Relaxed point defects in InAl2N3 (Cmc21)

Each is one defect in a periodic cell, named by the atoms that it adds and removes. Nearby atoms may have rearranged, and its site needn't be the most stable one. Unless it was free, the lattice is the bulk crystal's, which may come from another functional.

Mn in place of one In atom (Al24In11MnN36, charge +2, atomic moments summing to 1.9 μB), loosely relaxed in r2SCAN:
72
Lattice="9.7598 0 0 0 0 10.3982 4.8799 -8.4179 5.1991" pbc="T T T"
N 3.089 -0.834 0.685
N 6.68 -0.832 0.685
In 4.884 -3.778 2.571
Al 8.099 -3.711 2.561
Al 11.427 -3.712 2.56
In 9.766 -0.975 2.632
Al 3.21 -0.914 2.577
Al 6.558 -0.914 2.577
N 9.763 -4.488 2.997
N 4.885 -1.664 3.016
N 3.08 -4.755 3.267
N 6.688 -4.756 3.269
N 1.796 -1.967 3.268
N 7.974 -1.965 3.267
Al 8.092 -7.547 5.145
Al 11.431 -7.546 5.144
Al 3.262 -4.68 5.136
Al 6.502 -4.68 5.137
Mn 4.882 -7.429 5.174
In 9.763 -4.615 5.177
Al 1.685 -1.912 5.175
Al 8.082 -1.912 5.175
In 4.884 -1.79 5.198
N 9.761 -6.744 5.623
N 4.882 -3.914 5.625
N 9.764 -1.151 5.652
N 6.438 -6.584 5.776
N 13.089 -6.583 5.774
N 7.934 -3.691 5.866
N 11.591 -3.692 5.866
N 3.068 -0.836 5.864
N 6.7 -0.835 5.865
Al 6.511 -6.557 7.791
In 9.763 -6.609 7.82
Al 13.016 -6.555 7.79
In 4.884 -3.797 7.807
Al 8.086 -3.743 7.764
Al 11.441 -3.743 7.764
In 9.764 -1.036 7.818
Al 3.215 -0.918 7.752
Al 6.552 -0.917 7.752
N 9.763 -4.478 8.202
N 4.884 -1.672 8.207
N 4.883 -7.306 8.271
N 7.937 -7.575 8.456
N 11.59 -7.574 8.455
N 3.08 -4.805 8.458
N 6.687 -4.806 8.457
N 1.814 -1.977 8.465
N 7.953 -1.976 8.466
Al 1.721 -1.852 10.339
Al 8.045 -1.853 10.339
Al 8.072 -7.502 10.37
Al 11.452 -7.502 10.369
In 4.882 -7.433 10.417
Al 3.207 -4.692 10.37
Al 6.559 -4.694 10.371
In 9.762 -4.614 10.38
In 4.884 -1.809 10.387
N 9.765 -0.82 10.728
N 9.762 -6.746 10.787
N 4.883 -3.931 10.793
N 6.667 -6.45 11.13
N 12.857 -6.448 11.13
N 7.975 -3.598 11.058
N 11.547 -3.598 11.057
In 9.763 -6.609 12.969
Al 6.595 -6.505 13.028
Al 12.93 -6.504 13.027
N 7.968 -7.591 13.672
N 11.557 -7.589 13.672
N 4.882 -7.274 13.746

Mn in place of one In atom (Al24In11MnN36, atomic moments summing to 3.7 μB), loosely relaxed in r2SCAN:
72
Lattice="9.7598 0 0 0 0 10.3982 4.8799 -8.4179 5.1991" pbc="T T T"
N 3.081 -0.841 0.68
N 6.684 -0.84 0.68
In 9.765 -0.99 2.53
In 4.884 -3.793 2.588
Al 8.093 -3.713 2.569
Al 11.433 -3.714 2.569
Al 3.205 -0.915 2.572
Al 6.563 -0.915 2.572
N 9.763 -4.484 3.006
N 4.884 -1.667 3.016
N 3.075 -4.757 3.271
N 6.692 -4.757 3.272
N 1.793 -1.962 3.274
N 7.976 -1.962 3.274
Al 8.074 -7.516 5.165
Al 11.451 -7.516 5.164
Mn 4.884 -7.393 5.201
Al 3.225 -4.707 5.161
Al 6.54 -4.707 5.162
In 9.762 -4.621 5.194
Al 1.669 -1.89 5.178
Al 8.097 -1.89 5.178
In 4.882 -1.807 5.2
N 9.762 -6.752 5.614
N 4.882 -3.931 5.616
N 9.763 -1.123 5.669
N 6.627 -6.486 5.811
N 12.9 -6.487 5.809
N 7.951 -3.651 5.869
N 11.574 -3.651 5.869
N 3.074 -0.835 5.868
N 6.691 -0.834 5.868
Al 6.549 -6.538 7.727
Al 12.979 -6.538 7.726
In 9.764 -6.615 7.802
In 4.884 -3.811 7.8
Al 8.087 -3.727 7.764
Al 11.44 -3.728 7.764
Al 3.211 -0.919 7.761
Al 6.556 -0.92 7.761
In 9.764 -0.979 7.874
N 4.883 -7.291 8.184
N 9.763 -4.481 8.206
N 4.883 -1.679 8.204
N 7.944 -7.579 8.469
N 11.584 -7.578 8.468
N 3.075 -4.799 8.466
N 6.692 -4.799 8.466
N 1.821 -1.979 8.469
N 7.946 -1.979 8.47
Al 8.076 -7.501 10.373
Al 11.448 -7.501 10.372
In 4.883 -7.434 10.361
Al 3.21 -4.704 10.372
Al 6.555 -4.704 10.372
In 9.762 -4.608 10.391
Al 1.677 -1.875 10.361
Al 8.088 -1.875 10.361
In 4.883 -1.803 10.392
N 9.763 -1.062 10.743
N 9.762 -6.744 10.801
N 4.882 -3.937 10.8
N 6.662 -6.459 11.113
N 12.862 -6.459 11.112
N 7.956 -3.636 11.069
N 11.568 -3.636 11.069
In 9.764 -6.613 12.99
Al 6.565 -6.518 13.027
Al 12.962 -6.517 13.027
N 4.883 -7.253 13.641
N 7.967 -7.592 13.669
N 11.56 -7.592 13.669

Mn in place of one In atom (Al24In11MnN36, charge -2, atomic moments summing to 3.9 μB), loosely relaxed in r2SCAN:
72
Lattice="9.7598 0 0 0 0 10.3982 4.8799 -8.4179 5.1991" pbc="T T T"
N 3.071 -0.837 0.682
N 6.69 -0.837 0.682
In 9.764 -0.962 2.533
In 4.886 -3.809 2.598
Al 8.089 -3.714 2.572
Al 11.438 -3.715 2.571
Al 3.204 -0.915 2.57
Al 6.564 -0.916 2.57
N 9.764 -4.473 3.005
N 4.885 -1.665 3.011
N 3.067 -4.775 3.276
N 6.704 -4.777 3.277
N 1.804 -1.966 3.275
N 7.966 -1.966 3.276
Al 8.057 -7.503 5.174
Al 11.467 -7.503 5.174
Mn 4.882 -7.411 5.177
Al 3.219 -4.725 5.172
Al 6.546 -4.726 5.173
In 9.761 -4.621 5.2
Al 1.667 -1.892 5.171
Al 8.097 -1.891 5.173
In 4.881 -1.81 5.201
N 9.761 -6.762 5.601
N 4.881 -3.938 5.607
N 9.762 -1.146 5.647
N 6.673 -6.456 5.869
N 12.851 -6.456 5.868
N 7.941 -3.64 5.874
N 11.582 -3.64 5.872
N 3.064 -0.829 5.873
N 6.699 -0.83 5.874
Al 6.546 -6.535 7.742
Al 12.982 -6.535 7.741
In 9.765 -6.614 7.79
In 4.886 -3.809 7.796
Al 8.085 -3.72 7.764
Al 11.443 -3.722 7.763
Al 3.205 -0.914 7.766
Al 6.562 -0.914 7.766
In 9.765 -0.965 7.861
N 4.885 -7.273 8.246
N 9.764 -4.471 8.201
N 4.884 -1.666 8.199
N 7.947 -7.588 8.472
N 11.583 -7.588 8.473
N 3.069 -4.788 8.473
N 6.702 -4.789 8.475
N 1.828 -1.982 8.475
N 7.943 -1.981 8.476
Al 8.082 -7.501 10.365
Al 11.443 -7.502 10.366
In 4.881 -7.427 10.418
Al 3.205 -4.703 10.366
Al 6.559 -4.703 10.367
In 9.761 -4.612 10.397
Al 1.669 -1.88 10.366
Al 8.094 -1.879 10.368
In 4.881 -1.802 10.394
N 9.761 -6.757 10.802
N 4.881 -3.948 10.799
N 9.762 -1.12 10.763
N 6.7 -6.441 11.088
N 12.823 -6.441 11.088
N 7.944 -3.633 11.078
N 11.578 -3.635 11.076
In 9.765 -6.613 13
Al 6.549 -6.532 12.99
Al 12.978 -6.53 12.991
N 4.884 -7.264 13.433
N 7.955 -7.591 13.673
N 11.575 -7.591 13.674

Mn in place of one In atom (Al24In11MnN36, charge -1, atomic moments summing to 4.6 μB), loosely relaxed in r2SCAN:
72
Lattice="9.7598 0 0 0 0 10.3982 4.8799 -8.4179 5.1991" pbc="T T T"
N 3.081 -0.842 0.678
N 6.685 -0.841 0.678
In 9.764 -0.961 2.533
In 4.884 -3.812 2.6
Al 8.091 -3.716 2.573
Al 11.436 -3.716 2.573
Al 3.205 -0.917 2.57
Al 6.563 -0.917 2.57
N 9.764 -4.483 3.01
N 4.884 -1.676 3.014
N 3.072 -4.771 3.275
N 6.695 -4.772 3.275
N 1.797 -1.963 3.273
N 7.97 -1.964 3.273
Al 8.057 -7.501 5.175
Al 11.467 -7.502 5.174
Mn 4.881 -7.412 5.171
Al 3.218 -4.725 5.175
Al 6.547 -4.725 5.175
In 9.762 -4.621 5.201
Al 1.667 -1.888 5.171
Al 8.098 -1.888 5.172
In 4.882 -1.811 5.2
N 9.762 -6.754 5.604
N 4.882 -3.93 5.613
N 9.762 -1.138 5.649
N 6.672 -6.457 5.868
N 12.852 -6.458 5.868
N 7.952 -3.642 5.87
N 11.573 -3.641 5.869
N 3.075 -0.832 5.87
N 6.69 -0.833 5.87
Al 6.546 -6.536 7.743
Al 12.982 -6.535 7.742
In 9.764 -6.616 7.786
In 4.884 -3.812 7.797
Al 8.087 -3.722 7.764
Al 11.44 -3.722 7.763
Al 3.207 -0.916 7.766
Al 6.561 -0.916 7.766
In 9.764 -0.965 7.859
N 9.764 -4.482 8.208
N 4.884 -1.676 8.204
N 4.884 -7.279 8.251
N 7.955 -7.585 8.471
N 11.573 -7.585 8.472
N 3.074 -4.783 8.472
N 6.693 -4.783 8.472
N 1.821 -1.979 8.472
N 7.947 -1.979 8.472
Al 8.084 -7.497 10.366
Al 11.441 -7.498 10.366
In 4.882 -7.426 10.42
Al 3.207 -4.7 10.367
Al 6.559 -4.7 10.367
In 9.761 -4.608 10.398
Al 1.669 -1.88 10.367
Al 8.097 -1.88 10.367
In 4.883 -1.801 10.394
N 9.762 -6.745 10.809
N 4.882 -3.939 10.807
N 9.762 -1.118 10.77
N 6.696 -6.442 11.084
N 12.828 -6.442 11.084
N 7.953 -3.639 11.075
N 11.571 -3.639 11.075
In 9.764 -6.616 13.003
Al 6.548 -6.532 12.989
Al 12.98 -6.531 12.989
N 4.883 -7.27 13.427
N 7.96 -7.589 13.671
N 11.568 -7.589 13.671

Mn in place of one In atom (Al24In11MnN36, charge +1, atomic moments summing to 2.9 μB), loosely relaxed in r2SCAN:
72
Lattice="9.7598 0 0 0 0 10.3982 4.8799 -8.4179 5.1991" pbc="T T T"
N 3.085 -0.831 0.682
N 6.666 -0.841 0.682
In 4.885 -3.791 2.581
Al 8.097 -3.712 2.564
Al 11.428 -3.712 2.563
In 9.762 -0.973 2.594
Al 3.208 -0.915 2.575
Al 6.555 -0.919 2.574
N 9.764 -4.484 3.001
N 4.881 -1.672 3.018
N 3.074 -4.76 3.267
N 6.694 -4.756 3.269
N 1.79 -1.963 3.268
N 7.975 -1.963 3.268
Al 3.243 -4.709 5.147
Al 8.096 -7.521 5.156
Al 11.433 -7.536 5.153
Mn 4.892 -7.407 5.219
Al 6.536 -4.706 5.151
In 9.763 -4.618 5.186
Al 1.679 -1.903 5.175
Al 8.089 -1.899 5.174
In 4.882 -1.811 5.2
N 9.769 -6.743 5.619
N 4.886 -3.942 5.618
N 9.764 -1.131 5.655
N 12.97 -6.569 5.788
N 6.579 -6.535 5.791
N 7.945 -3.665 5.868
N 11.588 -3.676 5.867
N 3.072 -0.84 5.865
N 6.692 -0.838 5.864
Al 6.544 -6.547 7.749
In 9.765 -6.612 7.81
Al 12.992 -6.555 7.752
In 4.885 -3.813 7.803
Al 8.088 -3.731 7.764
Al 11.438 -3.733 7.764
In 9.759 -0.994 7.837
Al 3.213 -0.919 7.754
Al 6.55 -0.922 7.753
N 4.889 -7.288 8.22
N 9.763 -4.478 8.203
N 4.881 -1.684 8.201
N 7.945 -7.58 8.467
N 11.586 -7.582 8.465
N 3.073 -4.807 8.458
N 6.695 -4.802 8.463
N 1.809 -1.971 8.465
N 7.951 -1.973 8.466
Al 8.057 -1.85 10.348
Al 1.695 -1.841 10.346
Al 8.075 -7.503 10.374
Al 11.448 -7.503 10.372
In 4.886 -7.422 10.384
Al 3.202 -4.696 10.37
Al 6.56 -4.698 10.373
In 9.759 -4.613 10.382
In 4.874 -1.814 10.386
N 9.739 -0.901 10.739
N 9.762 -6.743 10.794
N 4.879 -3.94 10.796
N 6.667 -6.453 11.128
N 12.859 -6.453 11.123
N 7.97 -3.607 11.062
N 11.547 -3.6 11.059
In 9.766 -6.61 12.977
Al 6.581 -6.516 13.038
Al 12.948 -6.519 13.033
N 7.976 -7.594 13.67
N 11.556 -7.597 13.668
N 4.889 -7.259 13.715

Mn in place of one In atom (Al24In11MnN36, charge +3, atomic moments summing to 1.2 μB), loosely relaxed in r2SCAN:
72
Lattice="9.7598 0 0 0 0 10.3982 4.8799 -8.4179 5.1991" pbc="T T T"
N 3.085 -0.828 0.68
N 6.677 -0.829 0.682
In 4.887 -3.787 2.582
Al 8.1 -3.712 2.558
Al 11.43 -3.712 2.559
In 9.765 -0.975 2.648
Al 3.209 -0.917 2.575
Al 6.559 -0.913 2.575
N 9.766 -4.482 2.994
N 4.885 -1.666 3.014
N 3.082 -4.761 3.265
N 6.69 -4.76 3.266
N 1.799 -1.967 3.269
N 7.97 -1.967 3.266
Al 8.099 -7.541 5.143
Al 11.426 -7.544 5.145
Al 3.259 -4.685 5.133
Al 6.509 -4.688 5.132
Mn 4.882 -7.436 5.173
In 9.764 -4.612 5.176
Al 1.688 -1.916 5.177
Al 8.077 -1.914 5.175
In 4.884 -1.788 5.196
N 9.762 -6.744 5.619
N 4.885 -3.923 5.619
N 9.762 -1.157 5.648
N 6.431 -6.585 5.777
N 13.098 -6.582 5.769
N 7.93 -3.692 5.865
N 11.597 -3.693 5.868
N 3.067 -0.837 5.866
N 6.7 -0.835 5.867
Al 6.552 -0.916 7.75
Al 6.506 -6.556 7.79
In 9.765 -6.608 7.81
Al 13.012 -6.554 7.796
In 4.883 -3.802 7.797
Al 8.08 -3.738 7.76
Al 11.447 -3.739 7.762
In 9.763 -1.036 7.824
Al 3.213 -0.916 7.752
N 9.762 -4.472 8.193
N 4.883 -1.671 8.205
N 4.881 -7.301 8.276
N 7.935 -7.569 8.457
N 11.587 -7.571 8.456
N 3.081 -4.804 8.458
N 6.69 -4.805 8.462
N 1.817 -1.973 8.47
N 7.949 -1.972 8.474
Al 1.715 -1.851 10.341
Al 8.046 -1.852 10.347
Al 8.069 -7.503 10.372
Al 11.455 -7.504 10.37
In 4.88 -7.432 10.433
Al 3.201 -4.696 10.371
Al 6.566 -4.695 10.376
In 9.762 -4.609 10.382
In 4.885 -1.814 10.385
N 9.767 -0.817 10.725
N 9.761 -6.743 10.779
N 4.88 -3.933 10.794
N 6.668 -6.449 11.13
N 12.854 -6.448 11.13
N 7.975 -3.596 11.056
N 11.548 -3.594 11.055
In 9.763 -6.602 12.976
Al 6.592 -6.509 13.027
Al 12.935 -6.508 13.024
N 7.969 -7.588 13.672
N 11.559 -7.588 13.671
N 4.884 -7.282 13.745

Mn in place of one In atom (Al24In11MnN36, charge +2, atomic moments summing to 2 μB), loosely relaxed in HSE06:
72
Lattice="9.7598 0 0 0 0 10.3982 4.8799 -8.4179 5.1991" pbc="T T T"
N 3.097 -0.837 0.678
N 6.669 -0.832 0.68
In 4.883 -3.779 2.566
Al 8.103 -3.713 2.563
Al 11.429 -3.71 2.563
In 9.763 -0.968 2.631
Al 3.214 -0.916 2.575
Al 6.561 -0.911 2.577
N 9.767 -4.49 3.006
N 4.889 -1.67 3.016
N 3.086 -4.757 3.265
N 6.68 -4.753 3.266
N 1.788 -1.959 3.264
N 7.981 -1.963 3.266
Al 8.09 -7.545 5.145
Al 11.431 -7.541 5.144
Al 3.258 -4.68 5.137
Al 6.505 -4.678 5.137
Mn 4.883 -7.442 5.175
In 9.763 -4.623 5.178
Al 1.685 -1.909 5.176
Al 8.076 -1.91 5.178
In 4.885 -1.795 5.188
N 9.759 -6.745 5.626
N 4.88 -3.913 5.622
N 9.76 -1.149 5.655
N 6.431 -6.585 5.776
N 13.096 -6.586 5.773
N 7.943 -3.694 5.865
N 11.583 -3.693 5.866
N 3.078 -0.84 5.858
N 6.687 -0.834 5.861
Al 3.219 -0.92 7.747
Al 6.515 -6.552 7.792
In 9.762 -6.602 7.812
Al 13.018 -6.555 7.792
In 4.883 -3.794 7.798
Al 8.089 -3.744 7.765
Al 11.445 -3.741 7.766
In 9.761 -1.037 7.815
Al 6.554 -0.917 7.75
N 9.768 -4.479 8.209
N 4.888 -1.676 8.21
N 4.887 -7.305 8.28
N 7.944 -7.573 8.451
N 11.582 -7.566 8.452
N 3.09 -4.802 8.456
N 6.678 -4.798 8.456
N 1.808 -1.968 8.464
N 7.958 -1.974 8.468
Al 1.721 -1.852 10.34
Al 8.039 -1.855 10.343
Al 8.07 -7.501 10.369
Al 11.449 -7.497 10.368
In 4.883 -7.437 10.427
Al 3.2 -4.693 10.372
Al 6.559 -4.691 10.373
In 9.762 -4.617 10.379
In 4.884 -1.821 10.383
N 9.761 -0.825 10.739
N 9.758 -6.743 10.793
N 4.878 -3.935 10.797
N 6.66 -6.45 11.129
N 12.863 -6.452 11.129
N 7.983 -3.602 11.059
N 11.538 -3.597 11.058
In 9.762 -6.603 12.966
Al 6.595 -6.505 13.029
Al 12.935 -6.508 13.028
N 7.974 -7.59 13.67
N 11.551 -7.584 13.67
N 4.886 -7.287 13.753

Mn in place of one In atom (Al24In11MnN36, charge +1, atomic moments summing to 3 μB), relaxed in HSE06:
72
Lattice="9.7598 0 0 0 0 10.3982 4.8799 -8.4179 5.1991" pbc="T T T"
N 3.091 -0.835 0.678
N 6.66 -0.843 0.678
In 4.886 -3.794 2.581
Al 8.1 -3.71 2.564
Al 11.428 -3.711 2.564
In 9.763 -0.971 2.596
Al 3.212 -0.914 2.575
Al 6.553 -0.917 2.575
N 9.765 -4.488 3.008
N 4.883 -1.681 3.022
N 3.079 -4.759 3.265
N 6.691 -4.754 3.267
N 1.787 -1.958 3.267
N 7.98 -1.957 3.266
Al 3.24 -4.711 5.148
Al 8.094 -7.517 5.16
Al 11.43 -7.531 5.155
Mn 4.887 -7.413 5.214
Al 6.538 -4.708 5.153
In 9.761 -4.621 5.185
Al 1.678 -1.901 5.177
Al 8.089 -1.897 5.176
In 4.882 -1.815 5.195
N 9.768 -6.74 5.622
N 4.885 -3.941 5.619
N 9.763 -1.122 5.657
N 12.962 -6.568 5.789
N 6.584 -6.535 5.792
N 7.951 -3.666 5.865
N 11.58 -3.678 5.865
N 3.08 -0.843 5.863
N 6.684 -0.84 5.864
Al 6.549 -6.543 7.744
In 9.765 -6.611 7.803
Al 12.989 -6.553 7.754
In 4.886 -3.816 7.796
Al 8.089 -3.73 7.764
Al 11.439 -3.732 7.765
In 9.759 -0.998 7.832
Al 3.217 -0.92 7.755
Al 6.548 -0.922 7.755
N 4.89 -7.29 8.221
N 9.764 -4.484 8.208
N 4.882 -1.694 8.208
N 7.951 -7.576 8.465
N 11.579 -7.577 8.464
N 3.079 -4.801 8.458
N 6.689 -4.797 8.462
N 1.804 -1.967 8.465
N 7.957 -1.969 8.467
Al 1.696 -1.843 10.347
Al 8.079 -7.503 10.374
Al 11.445 -7.502 10.373
In 4.885 -7.419 10.387
Al 3.202 -4.696 10.372
Al 6.558 -4.697 10.373
In 9.758 -4.612 10.379
Al 8.056 -1.852 10.351
In 4.874 -1.818 10.384
N 9.762 -6.736 10.801
N 4.878 -3.937 10.805
N 9.74 -0.908 10.752
N 6.664 -6.455 11.124
N 12.861 -6.455 11.122
N 7.974 -3.61 11.06
N 11.542 -3.602 11.057
In 9.765 -6.607 12.976
Al 6.584 -6.515 13.036
Al 12.948 -6.52 13.032
N 7.981 -7.591 13.669
N 11.55 -7.593 13.667
N 4.889 -7.271 13.702

Mn in place of one In atom (Al24In11MnN36, atomic moments summing to 3.8 μB), loosely relaxed in HSE06:
72
Lattice="9.7598 0 0 0 0 10.3982 4.8799 -8.4179 5.1991" pbc="T T T"
N 3.088 -0.846 0.675
N 6.676 -0.84 0.677
In 9.762 -0.988 2.528
In 4.883 -3.792 2.585
Al 8.098 -3.715 2.57
Al 11.435 -3.711 2.571
Al 3.209 -0.917 2.572
Al 6.565 -0.913 2.573
N 9.768 -4.487 3.018
N 4.889 -1.673 3.019
N 3.082 -4.757 3.269
N 6.686 -4.753 3.27
N 1.786 -1.955 3.273
N 7.982 -1.96 3.273
Al 8.07 -7.513 5.165
Al 11.45 -7.51 5.164
Mn 4.883 -7.403 5.202
Al 3.218 -4.708 5.164
Al 6.542 -4.706 5.164
In 9.762 -4.63 5.198
Al 1.667 -1.887 5.179
Al 8.091 -1.889 5.18
In 4.884 -1.813 5.194
N 9.759 -6.755 5.614
N 4.879 -3.93 5.618
N 9.759 -1.12 5.67
N 6.624 -6.485 5.81
N 12.901 -6.487 5.809
N 7.959 -3.654 5.867
N 11.564 -3.65 5.868
N 3.084 -0.837 5.865
N 6.681 -0.832 5.866
Al 6.553 -6.534 7.727
Al 12.982 -6.537 7.726
In 9.762 -6.609 7.791
In 4.883 -3.807 7.794
Al 8.092 -3.729 7.765
Al 11.442 -3.726 7.766
Al 3.215 -0.923 7.76
Al 6.559 -0.919 7.762
In 9.762 -0.982 7.864
N 4.888 -7.293 8.192
N 9.768 -4.485 8.217
N 4.888 -1.683 8.21
N 7.952 -7.577 8.465
N 11.576 -7.571 8.465
N 3.084 -4.796 8.465
N 6.684 -4.791 8.465
N 1.814 -1.971 8.468
N 7.954 -1.977 8.47
Al 8.074 -7.499 10.372
Al 11.447 -7.495 10.371
In 4.883 -7.437 10.366
Al 3.205 -4.704 10.373
Al 6.554 -4.702 10.373
In 9.762 -4.608 10.393
Al 1.672 -1.875 10.363
Al 8.087 -1.877 10.365
In 4.883 -1.813 10.389
N 9.759 -6.74 10.804
N 4.879 -3.938 10.807
N 9.759 -1.069 10.752
N 6.656 -6.459 11.111
N 12.869 -6.462 11.11
N 7.961 -3.641 11.069
N 11.562 -3.637 11.069
In 9.762 -6.606 12.984
Al 6.565 -6.517 13.026
Al 12.967 -6.519 13.025
N 4.886 -7.265 13.64
N 7.972 -7.591 13.666
N 11.555 -7.585 13.665

Mn in place of one In atom (Al24In11MnN36, charge -1, atomic moments summing to 4.6 μB), relaxed in HSE06:
72
Lattice="9.7598 0 0 0 0 10.3982 4.8799 -8.4179 5.1991" pbc="T T T"
N 3.088 -0.845 0.674
N 6.676 -0.84 0.675
In 9.762 -0.964 2.535
In 4.883 -3.81 2.597
Al 8.095 -3.716 2.573
Al 11.438 -3.713 2.574
Al 3.21 -0.919 2.57
Al 6.564 -0.914 2.572
N 9.768 -4.486 3.02
N 4.888 -1.681 3.018
N 3.079 -4.771 3.273
N 6.689 -4.765 3.272
N 1.792 -1.956 3.271
N 7.975 -1.961 3.272
Al 8.052 -7.498 5.175
Al 11.468 -7.495 5.174
Mn 4.882 -7.415 5.178
Al 3.211 -4.727 5.177
Al 6.548 -4.724 5.176
In 9.763 -4.631 5.202
Al 1.664 -1.885 5.172
Al 8.093 -1.887 5.174
In 4.883 -1.816 5.195
N 9.758 -6.759 5.602
N 4.878 -3.93 5.616
N 9.758 -1.134 5.649
N 6.673 -6.453 5.872
N 12.852 -6.457 5.871
N 7.961 -3.645 5.865
N 11.563 -3.641 5.867
N 3.084 -0.838 5.868
N 6.68 -0.832 5.87
Al 6.551 -6.532 7.744
Al 12.984 -6.535 7.743
In 9.763 -6.612 7.775
In 4.884 -3.809 7.791
Al 8.091 -3.725 7.762
Al 11.443 -3.723 7.764
In 9.762 -0.964 7.849
Al 3.209 -0.92 7.767
Al 6.564 -0.916 7.769
N 9.767 -4.487 8.216
N 4.888 -1.681 8.211
N 4.888 -7.284 8.253
N 7.963 -7.584 8.471
N 11.564 -7.578 8.47
N 3.084 -4.78 8.472
N 6.685 -4.776 8.472
N 1.811 -1.974 8.47
N 7.956 -1.979 8.472
Al 8.082 -7.498 10.368
Al 11.438 -7.494 10.367
In 4.884 -7.431 10.424
Al 3.202 -4.699 10.37
Al 6.558 -4.697 10.37
In 9.764 -4.609 10.397
Al 1.663 -1.877 10.369
Al 8.096 -1.879 10.37
In 4.883 -1.811 10.391
N 9.758 -6.739 10.813
N 4.879 -3.939 10.814
N 9.759 -1.125 10.784
N 6.689 -6.443 11.08
N 12.836 -6.446 11.079
N 7.96 -3.643 11.072
N 11.564 -3.639 11.073
In 9.763 -6.611 12.996
Al 6.547 -6.531 12.989
Al 12.987 -6.535 12.988
N 4.888 -7.278 13.421
N 7.966 -7.588 13.667
N 11.561 -7.582 13.667

Mn in place of one In atom (Al24In11MnN36, charge +4), loosely relaxed in HSE06:
72
Lattice="9.7598 0 0 0 0 10.3982 4.8799 -8.4179 5.1991" pbc="T T T"
N 3.084 -0.828 0.687
N 6.681 -0.828 0.684
In 4.883 -3.773 2.558
Al 8.11 -3.71 2.556
Al 11.416 -3.71 2.556
Al 3.216 -0.913 2.584
Al 6.552 -0.911 2.581
In 9.766 -0.972 2.732
N 9.763 -4.494 3.003
N 4.885 -1.673 3.017
N 3.089 -4.754 3.269
N 6.678 -4.753 3.271
N 1.799 -1.968 3.263
N 7.97 -1.967 3.259
Al 8.135 -7.568 5.13
Al 11.393 -7.566 5.13
Mn 4.883 -7.421 5.138
Al 3.269 -4.631 5.122
Al 6.496 -4.628 5.121
In 9.762 -4.616 5.168
Al 1.699 -1.919 5.173
Al 8.07 -1.918 5.172
In 4.882 -1.776 5.187
N 9.761 -6.738 5.625
N 4.883 -3.906 5.638
N 9.764 -1.152 5.632
N 6.323 -6.653 5.727
N 13.2 -6.644 5.726
N 7.937 -3.7 5.866
N 11.588 -3.702 5.866
N 3.072 -0.84 5.863
N 6.695 -0.84 5.861
Al 3.222 -0.916 7.744
Al 6.544 -0.916 7.742
In 9.764 -6.603 7.815
In 4.885 -3.787 7.807
Al 8.083 -3.759 7.762
Al 11.443 -3.761 7.762
In 9.764 -1.123 7.77
Al 6.505 -6.563 7.863
Al 13.023 -6.56 7.857
N 9.763 -4.479 8.201
N 4.884 -1.67 8.221
N 4.883 -7.312 8.312
N 11.583 -7.57 8.448
N 7.945 -7.571 8.452
N 3.094 -4.803 8.453
N 6.675 -4.802 8.452
N 1.809 -1.969 8.469
N 7.958 -1.969 8.469
Al 1.766 -1.881 10.334
Al 7.996 -1.883 10.333
Al 8.084 -7.505 10.37
Al 11.443 -7.505 10.368
Al 3.21 -4.691 10.37
Al 6.555 -4.693 10.371
In 9.76 -4.615 10.368
In 4.882 -1.822 10.386
In 4.882 -7.425 10.46
N 9.769 -0.663 10.715
N 9.764 -6.737 10.791
N 4.882 -3.928 10.798
N 6.671 -6.45 11.127
N 12.854 -6.448 11.127
N 7.98 -3.604 11.056
N 11.541 -3.602 11.054
In 9.765 -6.596 12.952
Al 6.654 -6.476 13.001
Al 12.872 -6.476 13.001
N 7.972 -7.584 13.672
N 11.553 -7.584 13.672
N 4.881 -7.292 13.846
